Relaxed structures from a DFT study of Ru at the Σ19 (116)[1-10] symmetric tilt grain boundary in bcc Mo

They can include metastable forms and reference structures, such as a clean host or a free molecule. Learned potentials proposed many of the starting structures, and made any amorphous part.

A slab (Mo107Ru), relaxed in r2SCAN with the first 14 atoms held:
108
Lattice="4.4559 6.867 0 -4.4559 6.867 0 0 0 39.98" pbc="T T F"
Mo -1.113 6.954 18.646
Mo 3.343 6.954 18.646
Mo 1.115 4.88 19.193
Mo 1.115 11.747 19.193
Mo -1.113 2.616 19.312
Mo -1.113 9.483 19.312
Mo 1.115 2.745 20.704
Mo -1.113 4.949 20.741
Mo 1.115 9.612 20.704
Mo -1.113 11.816 20.741
Mo -3.341 7.062 21.288
Mo 1.115 7.062 21.288
Mo -1.113 2.389 22.086
Mo -1.113 9.256 22.086
Mo -1.113 4.173 6.5
Mo -1.113 11.04 6.5
Mo 1.115 1.928 6.999
Mo 1.115 8.795 6.999
Mo -1.113 6.519 7.423
Mo 3.343 6.519 7.423
Mo 1.115 4.429 7.795
Mo 1.115 11.296 7.795
Mo -1.113 2.31 8.276
Mo -1.113 9.177 8.276
Mo -3.341 6.998 8.816
Mo 1.115 6.998 8.816
Mo -1.113 4.838 9.397
Mo -1.113 11.705 9.397
Mo 1.115 2.67 9.897
Mo 1.115 9.537 9.897
Mo -1.113 7.358 10.406
Mo 3.343 7.358 10.406
Mo -3.341 5.186 10.884
Mo 1.115 5.186 10.884
Mo -1.113 3.008 11.396
Mo -1.113 9.874 11.396
Mo -3.341 7.706 11.908
Mo 1.115 7.706 11.908
Mo -1.113 5.545 12.44
Mo 3.343 5.545 12.44
Mo 1.115 3.384 12.954
Mo 1.115 10.251 12.954
Mo -1.113 8.073 13.436
Mo 3.343 8.073 13.436
Mo -3.341 5.915 13.975
Mo 1.115 5.915 13.975
Mo -1.113 3.742 14.47
Mo -1.113 10.608 14.47
Mo -3.341 8.429 14.959
Mo 1.115 8.429 14.959
Mo -1.113 6.264 15.511
Mo 3.343 6.264 15.511
Mo 1.115 4.11 16.023
Mo 1.115 10.977 16.023
Mo -1.113 1.899 16.448
Mo -1.113 8.765 16.449
Mo -3.341 6.626 17.087
Mo 1.115 6.626 17.087
Mo -1.113 4.5 17.548
Mo -1.113 11.367 17.548
Mo 1.115 2.258 17.933
Mo 1.115 9.125 17.933
Mo 1.116 4.637 22.432
Mo 1.114 11.504 22.432
Mo -1.113 6.748 22.876
Mo 3.343 6.748 22.875
Mo 1.115 2.022 23.544
Mo 1.115 8.889 23.544
Mo -1.113 4.237 23.96
Mo -1.113 11.104 23.96
Mo -3.341 6.387 24.46
Mo 1.115 6.387 24.46
Mo -1.113 8.547 25.034
Mo 3.343 8.545 25.035
Mo 1.114 3.864 25.512
Mo 1.116 10.731 25.512
Mo -1.113 6.037 26.003
Mo 3.343 6.037 26.003
Mo -3.341 8.195 26.544
Mo 1.115 8.195 26.544
Mo -1.113 3.506 27.028
Mo -1.113 10.371 27.036
Mo -3.34 5.67 27.538
Mo 1.114 5.67 27.538
Mo -1.113 7.827 28.079
Mo 3.343 7.83 28.075
Mo 1.12 3.126 28.587
Mo 1.111 9.993 28.587
Mo -1.113 5.297 29.091
Mo 3.343 5.305 29.1
Mo -3.336 7.479 29.578
Mo 1.111 7.479 29.578
Mo -1.113 2.794 30.079
Mo -1.113 9.653 30.108
Mo 1.118 4.962 30.585
Mo 1.113 11.829 30.585
Mo -1.113 7.08 31.154
Mo 3.343 7.129 31.167
Mo 1.092 2.44 31.706
Mo 1.138 9.307 31.706
Mo -1.113 4.553 32.182
Mo -1.113 11.467 32.156
Mo -3.316 6.662 32.56
Mo 1.091 6.662 32.56
Ru -1.113 8.945 32.906
Mo -1.113 2.079 32.985
Mo 1.159 4.261 33.455
Mo 1.071 11.127 33.455

A slab (Mo107Ru), relaxed in r2SCAN with the first 14 atoms held:
108
Lattice="4.4559 6.867 0 -4.4559 6.867 0 0 0 39.98" pbc="T T F"
Mo -1.113 6.954 18.646
Mo 3.343 6.954 18.646
Mo 1.115 4.88 19.193
Mo 1.115 11.747 19.193
Mo -1.113 2.616 19.312
Mo -1.113 9.483 19.312
Mo 1.115 2.745 20.704
Mo -1.113 4.949 20.741
Mo 1.115 9.612 20.704
Mo -1.113 11.816 20.741
Mo -3.341 7.062 21.288
Mo 1.115 7.062 21.288
Mo -1.113 2.389 22.086
Mo -1.113 9.256 22.086
Mo -1.113 4.168 6.5
Mo -1.113 11.035 6.5
Mo 1.115 1.921 6.998
Mo 1.115 8.787 6.998
Mo -1.113 6.514 7.423
Mo 3.343 6.514 7.423
Mo 1.115 4.424 7.794
Mo 1.115 11.29 7.794
Mo -1.113 2.305 8.275
Mo -1.113 9.172 8.275
Mo -3.341 6.993 8.815
Mo 1.115 6.993 8.815
Mo -1.113 4.833 9.396
Mo -1.113 11.7 9.396
Mo 1.115 2.665 9.896
Mo 1.115 9.532 9.896
Mo -1.113 7.353 10.405
Mo 3.343 7.353 10.405
Mo -3.341 5.181 10.883
Mo 1.115 5.181 10.883
Mo -1.113 3.003 11.395
Mo -1.113 9.87 11.395
Mo -3.341 7.702 11.907
Mo 1.115 7.702 11.907
Mo -1.113 5.541 12.44
Mo 3.343 5.541 12.44
Mo 1.115 3.38 12.953
Mo 1.115 10.248 12.953
Mo -1.113 8.069 13.436
Mo 3.343 8.069 13.436
Mo -3.341 5.911 13.974
Mo 1.115 5.911 13.974
Mo -1.113 3.739 14.469
Mo -1.113 10.606 14.469
Mo -3.341 8.426 14.959
Mo 1.115 8.426 14.959
Mo -1.113 6.261 15.51
Mo 3.343 6.261 15.51
Mo 1.115 4.108 16.023
Mo 1.115 10.975 16.023
Mo -1.113 1.897 16.448
Mo -1.113 8.764 16.448
Mo -3.341 6.625 17.087
Mo 1.115 6.625 17.087
Mo -1.113 4.499 17.547
Mo -1.113 11.366 17.547
Mo 1.115 2.257 17.934
Mo 1.115 9.124 17.933
Mo 1.115 4.637 22.432
Mo 1.115 11.503 22.432
Mo -1.113 6.748 22.878
Mo 3.344 6.748 22.878
Mo 1.115 2.022 23.544
Mo 1.115 8.887 23.544
Mo -1.113 4.236 23.96
Mo -1.112 11.103 23.96
Mo -3.341 6.386 24.46
Mo 1.115 6.386 24.46
Mo -1.112 8.544 25.033
Mo 3.343 8.544 25.033
Mo 1.115 3.862 25.511
Mo 1.115 10.73 25.512
Mo -1.111 6.035 26.005
Mo 3.342 6.035 26.005
Mo -3.341 8.195 26.542
Mo 1.115 8.194 26.551
Mo -1.112 3.507 27.029
Mo -1.113 10.374 27.029
Mo -3.34 5.668 27.537
Mo 1.115 5.669 27.539
Mo -1.111 7.824 28.079
Mo 3.342 7.824 28.079
Mo 1.115 3.123 28.576
Mo 1.115 9.997 28.589
Mo -1.108 5.305 29.102
Mo 3.339 5.305 29.102
Mo -3.34 7.485 29.57
Mo 1.116 7.47 29.585
Mo -1.112 2.793 30.093
Mo -1.113 9.66 30.093
Mo 1.115 4.935 30.57
Mo 1.115 11.842 30.576
Mo -1.114 7.133 31.166
Mo 3.345 7.133 31.166
Mo 1.115 2.415 31.728
Mo 1.115 9.334 31.705
Mo -1.093 4.557 32.179
Mo -1.132 11.424 32.179
Mo -3.34 6.65 32.546
Ru 1.116 6.685 32.507
Mo -1.141 1.996 32.984
Mo -1.084 8.863 32.984
Mo 1.115 4.334 33.456
Mo 1.115 11.169 33.46
